Relaxed point defects in BaHfSe2Te (Pnma)

Each is one defect in a periodic cell, named by the atoms that it adds and removes. Nearby atoms may have rearranged, and its site needn't be the most stable one. Unless it was free, the lattice is the bulk crystal's, which may come from another functional.

One Se vacancy (Ba12Hf12Se23Te12, charge +2), relaxed in r2SCAN+rVV10:
59
Lattice="9.117 4.0935 0 -9.117 8.1871 0 0 0 15.4915" pbc="T T T"
Se -3.053 5.133 0.032
Se 6.068 5.113 0
Se 3.089 7.156 0.028
Se -3.013 9.214 0.047
Se 3.096 2.986 0.078
Se -6.013 7.261 0.095
Hf 1.424 1.036 0.493
Hf 1.676 5.099 0.986
Hf 1.694 9.208 0.984
Te -0.243 3.011 1.748
Te -0.251 7.161 1.727
Te -0.209 11.322 1.747
Ba 5.444 3.121 2.689
Ba -3.684 7.134 2.69
Ba 5.23 7.161 2.691
Se 2.72 5.043 3.274
Se 2.72 9.284 3.279
Se -1.868 5.11 4.488
Se 7.266 5.131 4.512
Se -1.856 9.207 4.485
Ba 0.726 7.154 5.088
Ba 0.599 3.107 5.203
Ba 0.6 11.213 5.212
Te 4.185 3.002 5.966
Te -4.938 7.214 5.974
Te 4.204 7.172 6.036
Hf -2.977 5.143 6.778
Hf 6.107 5.108 6.774
Hf -2.953 9.188 6.789
Se 1.47 1.022 7.737
Se -1.568 3.074 7.715
Se -1.523 7.156 7.717
Se -1.559 11.246 7.727
Se 1.467 5.122 7.774
Se 1.464 9.215 7.776
Hf 2.905 3.063 8.709
Hf -6.209 7.165 8.721
Hf 2.894 7.169 8.723
Te -4.262 5.127 9.448
Te 4.841 5.105 9.445
Te -4.26 9.207 9.444
Ba -0.734 1.032 10.27
Ba -0.7 5.12 10.41
Ba -0.695 9.21 10.418
Se 1.859 3.051 11.002
Se -7.26 7.176 11.01
Se 1.871 7.158 11.03
Se -2.686 3.065 12.246
Se 6.457 3.08 12.24
Se -2.665 7.157 12.265
Ba -5.25 5.125 12.818
Ba 3.863 5.108 12.828
Ba -5.186 9.208 12.786
Te 0.244 1.039 13.594
Te 0.331 5.098 13.803
Te 0.345 9.233 13.809
Hf -1.56 7.165 14.531
Hf -1.656 11.213 14.548
Hf -1.681 3.127 14.555

One Te vacancy (Ba12Hf12Se24Te11, charge +2), loosely relaxed in r2SCAN+rVV10:
59
Lattice="9.117 4.0935 0 -9.117 8.1871 0 0 0 15.4915" pbc="T T T"
Se -3.192 5.214 0.025
Se -3.144 9.127 0.029
Hf 1.659 5.122 0.948
Hf 1.658 9.17 0.938
Hf 1.749 1.02 1.076
Te -0.277 3.006 1.58
Te -0.273 11.297 1.607
Te -0.295 7.155 1.684
Ba 5.301 3.098 2.725
Ba 5.247 7.14 2.716
Ba -3.815 7.153 2.75
Se 2.684 5.092 3.238
Se 2.695 9.23 3.222
Se -6.377 9.21 3.312
Se -1.854 5.095 4.465
Se 7.271 5.124 4.471
Se -1.851 9.226 4.465
Ba 0.686 3.072 5.119
Ba 0.705 7.158 5.09
Ba 0.69 11.243 5.117
Te 4.236 7.166 6.04
Te 4.241 3.071 6.056
Te -4.874 7.157 6.066
Hf -2.918 5.114 6.772
Hf 6.181 5.116 6.763
Hf -2.917 9.207 6.773
Se -1.498 3.063 7.721
Se -1.487 7.155 7.708
Se -1.495 11.255 7.714
Se 1.507 1.025 7.757
Se 1.499 5.113 7.774
Se 1.5 9.222 7.78
Hf 2.912 3.068 8.745
Hf -6.201 7.164 8.749
Hf 2.924 7.162 8.718
Te -4.232 9.217 9.445
Te -4.241 5.114 9.453
Te 4.871 5.112 9.454
Ba -0.704 1.031 10.297
Ba -0.69 5.12 10.372
Ba -0.685 9.206 10.37
Se 1.871 7.144 11.024
Se 1.838 3.026 11.058
Se -7.287 7.219 11.058
Se -2.696 7.153 12.226
Se -2.586 3.036 12.258
Se 6.561 3.1 12.261
Ba -5.209 9.222 12.747
Ba -5.296 5.115 12.75
Ba 3.902 5.106 12.799
Te 0.272 5.076 13.784
Te 0.273 9.23 13.782
Hf -1.59 7.159 14.469
Hf -1.814 3.313 14.624
Hf -1.785 11.037 14.635
Se 3.022 3.015 15.42
Se 6.195 5.114 15.404
Se -6.147 7.225 15.378
Se 3.085 7.135 15.457

One Te vacancy (Ba12Hf12Se24Te11, charge +1, atomic moments summing to 0.6 μB), relaxed in r2SCAN+rVV10:
59
Lattice="9.117 4.0935 0 -9.117 8.1871 0 0 0 15.4915" pbc="T T T"
Se -3.228 5.21 0.056
Se -3.182 9.129 0.065
Hf 1.64 5.128 0.932
Hf 1.653 9.168 0.918
Hf 1.746 1.028 1.078
Te -0.282 3.017 1.614
Te -0.261 11.294 1.628
Te -0.293 7.157 1.706
Ba 5.305 3.103 2.672
Ba 5.248 7.142 2.668
Ba -3.819 7.153 2.702
Se 2.69 5.091 3.225
Se 2.698 9.228 3.214
Se -6.369 9.216 3.315
Se -1.855 5.097 4.468
Se 7.27 5.125 4.475
Se -1.852 9.225 4.466
Ba 0.688 3.075 5.1
Ba 0.712 7.158 5.077
Ba 0.69 11.241 5.101
Te 4.24 3.073 6.046
Te 4.241 7.164 6.03
Te -4.87 7.156 6.06
Hf -2.916 5.113 6.773
Hf 6.181 5.113 6.764
Hf -2.917 9.209 6.771
Se 1.494 1.026 7.75
Se -1.497 3.061 7.725
Se -1.489 7.157 7.713
Se -1.494 11.255 7.722
Se 1.496 5.11 7.771
Se 1.495 9.225 7.778
Hf 2.907 3.062 8.742
Hf -6.206 7.169 8.746
Hf 2.921 7.162 8.713
Te -4.252 5.118 9.449
Te -4.231 9.216 9.444
Te 4.86 5.109 9.451
Ba -0.715 1.031 10.326
Ba -0.698 5.122 10.405
Ba -0.693 9.201 10.404
Se 1.878 7.143 11.016
Se 1.844 3.021 11.052
Se -7.284 7.219 11.053
Se -2.703 7.15 12.226
Se -2.602 3.041 12.259
Se 6.549 3.093 12.259
Ba -5.283 5.114 12.779
Ba 3.922 5.106 12.829
Ba -5.178 9.218 12.77
Te 0.286 5.089 13.775
Te 0.293 9.21 13.775
Hf -1.612 7.156 14.506
Hf -1.787 3.359 14.63
Hf -1.759 10.986 14.641
Se 3.011 3.02 15.412
Se 6.253 5.109 15.376
Se -6.163 7.235 15.369
Se 3.086 7.128 15.452

One Ba vacancy (Ba11Hf12Se24Te12, charge -2), relaxed in r2SCAN+rVV10:
59
Lattice="9.117 4.0935 0 -9.117 8.1871 0 0 0 15.4915" pbc="T T T"
Se 3.07 7.155 0.009
Se 3.078 3.08 0.075
Se -6.044 7.148 0.074
Hf 1.676 1.019 0.918
Hf 1.655 5.105 0.966
Hf 1.655 9.209 0.976
Te -0.312 3.062 1.711
Te -0.297 7.156 1.718
Te -0.289 11.264 1.71
Ba 5.272 3.057 2.643
Ba -3.849 7.174 2.642
Ba 5.268 7.163 2.636
Se 2.703 5.132 3.283
Se -6.424 9.214 3.266
Se 2.71 9.195 3.288
Se -1.872 5.118 4.494
Se 7.254 5.122 4.493
Se -1.884 9.214 4.52
Ba 0.71 3.071 5.063
Ba 0.693 7.163 5.075
Ba 0.699 11.245 5.064
Te 4.251 3.08 6.022
Te -4.873 7.159 6.02
Te 4.258 7.159 6.034
Hf -2.935 5.121 6.793
Hf 6.191 5.115 6.792
Hf -2.968 9.214 6.831
Se 1.47 1.028 7.686
Se -1.508 3.072 7.741
Se 1.48 5.142 7.717
Se -1.515 7.158 7.743
Se 1.477 9.198 7.711
Se -1.509 11.251 7.741
Hf 2.895 3.047 8.701
Hf -6.224 7.185 8.703
Hf 2.889 7.169 8.704
Te -4.272 5.132 9.449
Te 4.84 5.107 9.441
Te -4.297 9.21 9.499
Ba -0.726 1.031 10.421
Ba -0.705 5.126 10.424
Ba -0.701 9.204 10.41
Se 1.769 3.055 10.922
Se -7.347 7.179 10.921
Se 1.901 7.154 11.018
Se 6.519 3.038 12.196
Se -2.593 7.189 12.2
Se -2.762 3.071 12.252
Ba 3.858 4.888 12.818
Ba -5.247 5.346 12.823
Te 0.346 1.033 13.781
Te 0.314 5.109 13.803
Te 0.349 9.217 13.802
Hf -1.625 3.042 14.508
Hf -1.641 7.205 14.511
Hf -1.624 11.25 14.495
Se -3.054 5.132 15.467
Se 6.05 5.101 15.483
Se -3.051 9.224 15.484

One Hf vacancy (Ba12Hf11Se24Te12, charge -4), relaxed in r2SCAN+rVV10:
59
Lattice="9.117 4.0935 0 -9.117 8.1871 0 0 0 15.4915" pbc="T T T"
Se 6.103 5.147 0.004
Se 3.044 7.171 0.009
Hf 1.649 5.034 0.919
Hf 1.629 9.293 0.919
Te -0.266 3.075 1.676
Te -0.315 7.156 1.669
Te -0.331 11.214 1.693
Ba 5.141 3.013 2.583
Ba -4.015 7.211 2.592
Ba 5.322 7.183 2.585
Se 2.716 5.164 3.255
Se 2.7 9.168 3.259
Se -6.373 9.214 3.386
Se -1.875 5.142 4.514
Se 7.241 5.112 4.499
Se -1.866 9.204 4.541
Ba 0.802 3.023 4.925
Ba 0.803 11.306 4.931
Ba 0.691 7.163 5.017
Te 4.274 7.158 6.024
Te 4.293 3.087 6.06
Te -4.831 7.156 6.07
Hf -2.904 5.108 6.804
Hf 6.234 5.119 6.806
Hf -2.907 9.22 6.819
Se 1.483 1.032 7.744
Se 1.488 5.117 7.707
Se 1.49 9.217 7.712
Se -1.467 3.066 7.772
Se -1.482 7.153 7.788
Se -1.47 11.262 7.779
Hf 2.903 3.067 8.686
Hf -6.216 7.166 8.685
Hf 2.907 7.157 8.674
Te -4.285 5.107 9.464
Te 4.845 5.126 9.466
Te -4.285 9.214 9.49
Ba -0.743 5.113 10.449
Ba -0.747 1.017 10.534
Ba -0.76 9.227 10.456
Se 1.853 3.083 10.98
Se -7.27 7.14 10.979
Se 1.828 7.163 10.95
Se -2.735 7.168 12.226
Se 6.387 3.047 12.293
Se -2.674 3.088 12.266
Ba -5.259 5.092 12.889
Ba 3.897 5.156 12.896
Ba -5.352 9.214 13.037
Te 0.305 5.16 13.743
Te 0.335 1.005 13.788
Te 0.269 9.181 13.754
Hf -1.492 3.035 14.598
Hf -1.675 7.151 14.576
Hf -1.532 11.301 14.617
Se 3.108 3.266 15.38
Se -6.033 6.975 15.395
Se -3.049 5.094 15.453
Se -3.102 9.191 15.461

One Hf vacancy (Ba12Hf11Se24Te12, charge -2, atomic moments summing to 1.2 μB), loosely relaxed in r2SCAN+rVV10:
59
Lattice="9.117 4.0935 0 -9.117 8.1871 0 0 0 15.4915" pbc="T T T"
Se -3.004 5.1 0.045
Se 6.116 5.136 0.041
Se -3.03 9.242 0.054
Hf 1.722 5.109 0.899
Hf 1.725 9.223 0.909
Te -0.233 3.15 1.658
Te -0.285 7.187 1.68
Te -0.184 11.256 1.683
Ba 5.096 3.025 2.613
Ba -4.005 7.21 2.629
Ba 5.304 7.159 2.638
Se 2.696 5.161 3.259
Se -6.57 9.188 3.274
Se 2.719 9.154 3.262
Se -1.891 5.132 4.475
Se 7.228 5.089 4.463
Se -1.901 9.213 4.483
Ba 0.733 3.037 5.002
Ba 0.682 7.162 5.047
Ba 0.739 11.258 5.013
Te 4.242 3.055 6.046
Te 4.256 7.156 6.031
Te -4.878 7.158 6.051
Hf -2.926 5.113 6.782
Hf 6.205 5.109 6.771
Hf -2.932 9.211 6.787
Se -1.501 3.058 7.733
Se 1.475 5.116 7.74
Se -1.498 7.154 7.743
Se 1.473 9.215 7.747
Se -1.503 11.248 7.741
Se 1.464 1.023 7.774
Hf 2.892 3.062 8.711
Hf -6.225 7.17 8.712
Hf 2.906 7.158 8.686
Te -4.266 5.111 9.447
Te 4.853 5.111 9.442
Te -4.281 9.213 9.482
Ba -0.732 5.121 10.424
Ba -0.74 9.217 10.434
Ba -0.733 1.018 10.521
Se 1.843 3.07 11.007
Se -7.268 7.157 11.014
Se 1.842 7.156 10.97
Se -2.682 3.084 12.244
Se 6.418 3.047 12.286
Se -2.738 7.179 12.26
Ba -5.251 5.088 12.835
Ba 3.894 5.13 12.851
Ba -5.319 9.219 13.036
Te 0.296 5.166 13.75
Te 0.284 9.193 13.764
Te 0.36 1.027 13.868
Hf -1.53 3.039 14.546
Hf -1.644 7.172 14.565
Hf -1.546 11.306 14.589
Se 3.096 3.253 15.408
Se -5.956 6.952 15.388
Se 3.122 7.163 15.442

One Hf vacancy (Ba12Hf11Se24Te12, charge -3, atomic moments summing to 0.6 μB), relaxed in r2SCAN+rVV10:
59
Lattice="9.117 4.0935 0 -9.117 8.1871 0 0 0 15.4915" pbc="T T T"
Se 6.129 5.141 0.022
Hf 1.699 5.079 0.902
Hf 1.682 9.247 0.91
Te -0.25 3.143 1.678
Te -0.291 7.163 1.679
Te -0.287 11.166 1.691
Ba 5.127 3.02 2.583
Ba -4.01 7.2 2.595
Ba 5.324 7.176 2.607
Se 2.723 5.167 3.253
Se -6.494 9.212 3.316
Se 2.714 9.161 3.261
Se 7.24 5.103 4.478
Se -1.89 5.151 4.5
Se -1.89 9.199 4.514
Ba 0.76 3.047 4.96
Ba 0.694 7.164 5.029
Ba 0.761 11.273 4.968
Te 4.266 3.076 6.05
Te 4.265 7.159 6.032
Te -4.857 7.162 6.055
Hf -2.916 5.111 6.797
Hf 6.223 5.117 6.785
Hf -2.922 9.219 6.803
Se 1.482 5.119 7.723
Se 1.482 9.219 7.729
Se 1.467 1.033 7.756
Se -1.483 3.065 7.754
Se -1.495 7.158 7.767
Se -1.49 11.258 7.764
Hf 2.894 3.065 8.702
Hf -6.226 7.175 8.7
Hf 2.905 7.16 8.682
Te -4.28 5.118 9.456
Te 4.85 5.12 9.452
Te -4.286 9.217 9.485
Ba -0.735 5.12 10.438
Ba -0.747 9.221 10.444
Ba -0.748 1.019 10.543
Se 1.842 3.071 10.998
Se -7.276 7.156 10.998
Se 1.837 7.16 10.964
Se -2.733 7.174 12.233
Se 6.399 3.041 12.292
Se -2.672 3.091 12.262
Ba -5.257 5.095 12.868
Ba 3.903 5.143 12.879
Ba -5.34 9.214 13.041
Te 0.31 5.166 13.741
Te 0.28 9.176 13.757
Te 0.359 1.007 13.869
Hf -1.509 3.043 14.583
Hf -1.666 7.155 14.556
Hf -1.54 11.293 14.601
Se 3.116 3.259 15.397
Se -6.004 6.964 15.407
Se -3.028 5.101 15.474
Se 3.098 7.165 15.472
Se -3.08 9.195 15.486

One Hf vacancy (Ba12Hf11Se24Te12, charge -1, atomic moments summing to 0.6 μB), loosely relaxed in r2SCAN+rVV10:
59
Lattice="9.117 4.0935 0 -9.117 8.1871 0 0 0 15.4915" pbc="T T T"
Se -2.919 5.114 0.046
Se 6.189 5.15 0.041
Se -2.879 9.324 0.119
Hf 1.787 5.08 0.921
Hf 1.858 9.194 0.908
Te -0.274 3.23 1.692
Te -0.188 7.195 1.7
Te -0.082 11.258 1.783
Se 1.625 0.744 2.648
Ba 5.303 3.112 2.595
Ba -3.895 7.192 2.582
Ba 5.305 7.175 2.66
Se 2.735 5.076 3.286
Se 2.763 9.203 3.285
Se 7.183 5.089 4.482
Se -1.911 5.16 4.48
Se -1.935 9.183 4.498
Ba 0.597 3.027 5.036
Ba 0.704 7.148 5.049
Ba 0.589 11.185 5.183
Te 4.165 2.998 5.975
Te -4.949 7.19 6.001
Te 4.219 7.16 6.038
Hf -2.974 5.131 6.781
Hf 6.126 5.096 6.787
Hf -2.989 9.192 6.806
Se -1.554 3.053 7.7
Se 1.447 5.11 7.745
Se -1.538 7.155 7.738
Se 1.427 1.014 7.768
Se 1.447 9.203 7.782
Se -1.576 11.243 7.76
Hf 2.868 3.05 8.703
Hf 2.883 7.146 8.703
Hf -6.235 7.168 8.728
Te -4.278 5.119 9.439
Te 4.829 5.097 9.443
Te -4.298 9.207 9.489
Ba -0.721 5.127 10.436
Ba -0.719 9.218 10.447
Ba -0.712 1.029 10.512
Se 1.855 3.068 11.005
Se -7.258 7.166 11.022
Se 1.854 7.167 10.998
Se -2.658 3.087 12.242
Se 6.443 3.062 12.271
Se -2.687 7.21 12.304
Ba -5.201 5.108 12.836
Ba 3.906 5.131 12.866
Ba -5.274 9.225 13.078
Te 0.372 5.176 13.756
Te 0.368 9.237 13.789
Te 0.422 1.06 13.868
Hf -1.492 3.059 14.53
Hf -1.485 11.375 14.5
Hf -1.54 7.183 14.58
Se 3.176 3.239 15.448
Se -5.876 6.958 15.422
Se 3.196 7.149 15.466

One interstitial Se atom (Ba12Hf12Se25Te12, charge -2), loosely relaxed in r2SCAN+rVV10:
61
Lattice="9.117 4.0935 0 -9.117 8.1871 0 0 0 15.4915" pbc="T T T"
Se -3.051 5.095 0.031
Se 6.081 5.134 0.027
Se -6.158 7.033 0.038
Se 3.052 7.243 0.007
Hf 1.947 1.122 0.809
Hf 1.896 5.08 0.858
Hf 1.175 9.172 1.091
Se -1.476 9.172 1.28
Te -0.102 3.039 1.635
Te -0.086 11.721 1.709
Te -0.157 6.63 1.794
Ba -3.916 7.13 2.572
Ba 5.281 7.19 2.605
Ba 5.438 3.069 2.668
Se 2.885 5.069 3.22
Se -6.244 9.292 3.2
Se 2.579 9.187 3.265
Se -1.845 5.09 4.531
Se 7.309 5.166 4.519
Se -1.754 9.192 4.581
Ba 0.778 3.084 5.002
Ba 0.763 11.278 5.042
Ba 0.766 7.128 5.084
Te 4.309 3.085 6.022
Te -4.826 7.159 6.007
Te 4.285 7.163 6.029
Hf -2.907 5.109 6.816
Hf 6.238 5.136 6.806
Hf -2.887 9.219 6.809
Se 1.492 1.038 7.693
Se 1.497 5.135 7.705
Se 1.481 9.205 7.691
Se -1.471 3.075 7.775
Se -1.49 7.153 7.775
Se -1.476 11.263 7.771
Hf -6.225 7.147 8.641
Hf 2.901 3.085 8.653
Hf 2.911 7.184 8.698
Te 4.846 5.123 9.435
Te -4.283 9.206 9.404
Te -4.278 5.136 9.47
Ba -0.756 1.025 10.469
Ba -0.749 5.155 10.469
Ba -0.839 9.2 10.493
Se 1.811 3.132 10.921
Se -7.339 7.091 10.9
Se 1.861 7.189 10.974
Se -2.675 3.099 12.254
Se 6.448 3.089 12.289
Se -2.666 7.131 12.291
Ba -5.469 9.187 12.526
Ba 3.932 5.17 12.804
Ba -5.214 5.162 12.944
Te 0.285 0.959 13.778
Te 0.293 5.174 13.785
Te 0.323 9.186 13.771
Hf -1.54 3.062 14.545
Hf -1.653 7.285 14.785
Hf -1.667 11.062 14.776
Se -3.578 9.158 14.904
Se 3.178 3.129 15.23

One interstitial Se atom (Ba12Hf12Se25Te12, charge -1, atomic moments summing to 0.7 μB), loosely relaxed in r2SCAN+rVV10:
61
Lattice="9.117 4.0935 0 -9.117 8.1871 0 0 0 15.4915" pbc="T T T"
Se -3.056 5.103 0.022
Se 6.074 5.138 0.013
Se -6.114 7.048 0.042
Se 3.049 7.237 0.028
Hf 1.905 1.086 0.839
Hf 1.876 5.065 0.871
Hf 1.263 9.19 1.033
Se -1.566 9.179 1.193
Te -0.142 3.056 1.662
Te -0.174 6.687 1.805
Te -0.147 11.704 1.766
Ba -3.894 7.103 2.647
Ba 5.274 7.189 2.628
Ba 5.406 3.095 2.709
Se 2.853 5.079 3.227
Se 2.573 9.196 3.246
Se -6.253 9.27 3.207
Se -1.843 5.087 4.528
Se 7.298 5.176 4.53
Se -1.767 9.193 4.554
Ba 0.772 3.079 5.035
Ba 0.757 7.134 5.109
Ba 0.749 11.273 5.084
Te 4.295 3.083 6.029
Te -4.83 7.161 6.018
Te 4.281 7.164 6.036
Hf -2.909 5.109 6.814
Hf 6.225 5.135 6.815
Hf -2.886 9.22 6.797
Se 1.492 1.038 7.712
Se 1.503 5.133 7.723
Se 1.48 9.205 7.713
Se -1.474 3.075 7.77
Se -1.492 7.157 7.764
Se -1.475 11.259 7.763
Hf 2.909 3.082 8.663
Hf -6.218 7.149 8.651
Hf 2.917 7.183 8.709
Te 4.848 5.122 9.445
Te -4.268 9.203 9.404
Te -4.27 5.137 9.467
Ba -0.739 1.027 10.446
Ba -0.732 5.149 10.448
Ba -0.806 9.197 10.452
Se 1.818 3.13 10.936
Se -7.33 7.091 10.915
Se 1.87 7.181 10.992
Se -2.676 3.088 12.252
Se 6.457 3.1 12.259
Se -2.659 7.12 12.265
Ba -5.487 9.186 12.508
Ba 3.922 5.144 12.801
Ba -5.21 5.143 12.908
Te 0.336 9.201 13.749
Te 0.295 0.979 13.79
Te 0.323 5.149 13.787
Hf -1.571 3.076 14.539
Hf -1.629 7.258 14.723
Hf -1.654 11.115 14.706
Se -3.485 9.168 14.822
Se 3.199 3.096 15.314

One interstitial Te atom (Ba12Hf12Se24Te13, charge -2), loosely relaxed in r2SCAN+rVV10:
61
Lattice="9.117 4.0935 0 -9.117 8.1871 0 0 0 15.4915" pbc="T T T"
Se -3.041 5.081 0.023
Se 6.104 5.144 0.027
Se -6.131 7.047 0.045
Hf 1.973 1.131 0.821
Hf 1.953 5.053 0.833
Hf 1.206 9.166 1.087
Te -1.62 9.147 1.396
Te -0.078 3.036 1.635
Te -0.094 6.599 1.736
Te -0.055 11.725 1.688
Ba -4.016 7.03 2.639
Ba 5.305 7.193 2.599
Ba 5.396 3.167 2.773
Se 2.867 5.106 3.227
Se -6.227 9.3 3.216
Se 2.563 9.152 3.285
Se -1.856 5.094 4.539
Se 7.32 5.191 4.548
Se -1.745 9.217 4.67
Ba 0.78 3.095 5.01
Ba 0.736 7.127 5.085
Ba 0.76 11.288 5.05
Te 4.302 3.093 6.049
Te -4.837 7.172 6.027
Te 4.282 7.167 6.029
Hf -2.921 5.117 6.827
Hf 6.228 5.152 6.829
Hf -2.905 9.23 6.869
Se 1.487 1.05 7.697
Se 1.483 5.139 7.7
Se 1.464 9.205 7.689
Se -1.478 3.088 7.78
Se -1.501 7.149 7.794
Se -1.489 11.28 7.801
Hf -6.242 7.144 8.642
Hf 2.895 3.1 8.658
Hf 2.896 7.188 8.696
Te 4.84 5.14 9.446
Te -4.313 9.209 9.431
Te -4.298 5.135 9.47
Ba -0.755 1.037 10.46
Ba -0.739 5.146 10.451
Ba -0.834 9.193 10.497
Se 1.806 3.145 10.92
Se -7.361 7.077 10.895
Se 1.861 7.188 10.976
Se 6.463 3.119 12.237
Se -2.646 7.085 12.224
Se -2.668 3.101 12.252
Ba -5.542 9.179 12.499
Ba 3.951 5.167 12.796
Ba -5.206 5.16 12.947
Te 0.298 0.969 13.774
Te 0.344 5.144 13.76
Te 0.339 9.178 13.776
Hf -1.522 3.068 14.537
Hf -1.644 7.231 14.714
Se -3.503 9.139 14.695
Hf -1.668 11.097 14.713
Se 3.242 3.097 15.226
Se 3.091 7.218 15.484

One interstitial Te atom (Ba12Hf12Se24Te13, charge -1, atomic moments summing to 0.7 μB), loosely relaxed in r2SCAN+rVV10:
61
Lattice="9.117 4.0935 0 -9.117 8.1871 0 0 0 15.4915" pbc="T T T"
Se -3.035 5.099 0.012
Se 6.101 5.152 0.014
Se 3.065 7.217 0.039
Se -6.069 7.101 0.06
Hf 1.925 1.1 0.901
Hf 1.922 5.033 0.885
Hf 1.216 9.185 1.064
Te -1.917 9.163 1.213
Te -0.116 3.055 1.663
Te -0.127 11.665 1.744
Te -0.132 6.702 1.753
Ba 5.298 7.191 2.619
Ba -4.013 6.984 2.749
Ba 5.362 3.206 2.85
Se 2.83 5.119 3.264
Se 2.539 9.156 3.274
Se -6.249 9.276 3.27
Se -1.848 5.084 4.542
Se 7.32 5.2 4.558
Se -1.771 9.206 4.598
Ba 0.774 3.089 5.047
Ba 0.726 7.13 5.114
Ba 0.745 11.281 5.089
Te 4.277 7.174 6.036
Te 4.301 3.09 6.07
Te -4.85 7.167 6.054
Hf -2.918 5.111 6.827
Hf 6.224 5.154 6.836
Hf -2.888 9.219 6.837
Se 1.503 1.046 7.72
Se 1.501 5.137 7.719
Se 1.475 9.203 7.707
Se -1.472 3.09 7.78
Se -1.489 7.154 7.78
Se -1.484 11.269 7.783
Hf 2.921 3.095 8.665
Hf -6.224 7.142 8.66
Hf 2.911 7.187 8.711
Te -4.286 9.203 9.442
Te -4.277 5.13 9.474
Te 4.852 5.142 9.455
Ba -0.722 1.06 10.427
Ba -0.699 5.129 10.422
Ba -0.798 9.186 10.455
Se 1.823 3.156 10.931
Se -7.367 7.066 10.907
Se 1.879 7.18 10.998
Se 6.498 3.184 12.164
Se -2.614 7.022 12.162
Se -2.668 3.098 12.252
Ba -5.655 9.17 12.5
Ba 3.951 5.144 12.819
Ba -5.206 5.141 12.936
Te 0.308 1.005 13.804
Te 0.377 5.103 13.786
Te 0.377 9.204 13.777
Se -3.311 9.149 14.356
Hf -1.56 3.08 14.537
Hf -1.6 7.179 14.616
Hf -1.642 11.179 14.612
Se 3.307 3.041 15.368

One interstitial Ba atom (Ba13Hf12Se24Te12, charge +2), loosely relaxed in r2SCAN+rVV10:
61
Lattice="9.117 4.0935 0 -9.117 8.1871 0 0 0 15.4915" pbc="T T T"
Hf 1.499 1.041 0.838
Hf 1.508 5.104 0.837
Hf 1.447 9.106 0.857
Te -0.38 3.041 1.673
Te -0.453 7.04 1.664
Te -0.404 11.286 1.725
Ba 4.847 3.461 2.347
Ba -4.421 6.728 2.27
Ba 5.351 7.163 2.778
Se -6.257 9.263 3.012
Se 2.532 5.193 3.174
Ba -2.408 9.08 3.22
Se 2.461 9.056 3.213
Se 7.288 5.035 4.476
Se -1.859 5.249 4.454
Ba 0.673 3.078 5.06
Ba -7.996 7.401 5.06
Ba 0.906 7.014 5.254
Se -0.941 9.382 5.558
Te 4.415 2.998 5.94
Te -4.626 7.269 5.933
Te 4.339 7.174 6.055
Hf -2.812 5.126 6.82
Hf 6.288 5.099 6.818
Hf -2.895 9.257 7.133
Se -1.403 3.073 7.708
Se 1.576 5.08 7.748
Se 1.616 9.264 7.747
Se 1.588 1.055 7.759
Se -1.451 7.066 7.927
Se -1.506 11.406 8.024
Hf 2.984 3.101 8.698
Hf -6.145 7.155 8.709
Hf 2.973 7.195 8.724
Te -4.212 5.118 9.434
Te 4.89 5.163 9.438
Te -4.229 9.216 9.575
Ba -0.666 1.093 10.411
Ba -0.676 5.087 10.396
Ba -0.643 9.231 10.416
Se 1.92 3.072 10.989
Se -7.23 7.181 10.985
Se 1.838 7.157 10.982
Se -2.729 3.073 12.154
Se 6.361 3.077 12.206
Se -2.791 7.152 12.183
Ba -5.336 5.089 12.743
Ba 3.811 5.142 12.739
Ba -5.335 9.205 12.809
Te 0.219 0.99 13.731
Te 0.201 5.144 13.727
Te 0.153 9.182 13.758
Hf -1.707 3.065 14.429
Hf -1.783 7.141 14.455
Hf -1.76 11.253 14.483
Se 2.891 3.098 15.332
Se -6.315 7.078 15.338
Se -3.18 5.039 15.373
Se 5.95 5.168 15.378
Se 2.956 7.148 15.468
Se -3.224 9.207 15.466

One interstitial Hf atom (Ba12Hf13Se24Te12, charge +4), loosely relaxed in r2SCAN+rVV10:
61
Lattice="9.117 4.0935 0 -9.117 8.1871 0 0 0 15.4915" pbc="T T T"
Se -3.104 5.108 0.039
Se 6.059 5.159 0.055
Se -3.092 9.204 0.21
Hf 1.831 9.171 0.843
Hf 1.774 1.168 0.898
Hf 1.774 4.976 0.889
Te -0.24 3.067 1.679
Te -0.216 6.85 1.722
Te -0.206 11.546 1.737
Hf -1.297 9.197 1.989
Ba 5.296 7.173 2.74
Ba 5.039 3.249 2.785
Ba -4.165 6.993 2.762
Se 2.609 5.19 3.247
Se -6.456 9.24 3.245
Se 2.497 9.141 3.267
Se -2.022 9.196 4.358
Se 7.236 5.097 4.481
Se -1.898 5.153 4.475
Ba 0.631 3.075 5.129
Ba 0.689 7.129 5.237
Ba 0.702 11.282 5.205
Te 4.202 7.166 6.044
Te 4.176 3.079 6.052
Te -4.933 7.16 6.066
Hf -2.967 5.1 6.776
Hf 6.148 5.131 6.776
Hf -3.093 9.221 6.97
Se -1.541 3.066 7.723
Se -1.562 7.207 7.69
Se -1.551 11.211 7.687
Se 1.45 1.024 7.791
Se 1.454 5.132 7.793
Se 1.455 9.206 7.784
Hf 2.849 3.097 8.721
Hf -6.262 7.135 8.734
Hf 2.924 7.166 8.753
Te -4.263 5.135 9.45
Te 4.848 5.097 9.442
Te -4.296 9.209 9.482
Ba -0.73 1.022 10.373
Ba -0.728 5.135 10.376
Ba -0.697 9.205 10.399
Se 1.816 3.082 11.026
Se -7.306 7.138 11.038
Se 1.831 7.173 11.032
Se -2.685 3.075 12.224
Se 6.364 3.02 12.278
Se -2.759 7.204 12.265
Ba -5.28 5.101 12.746
Ba 3.858 5.142 12.725
Ba -5.386 9.194 12.713
Te 0.298 1.059 13.788
Te 0.314 5.105 13.784
Te 0.217 9.215 13.902
Hf -1.691 3.096 14.52
Hf -1.658 7.029 14.47
Hf -1.652 11.403 14.48
Se 3.213 3.069 15.389
Se 3.086 7.117 15.463
Se -6.052 7.178 15.472
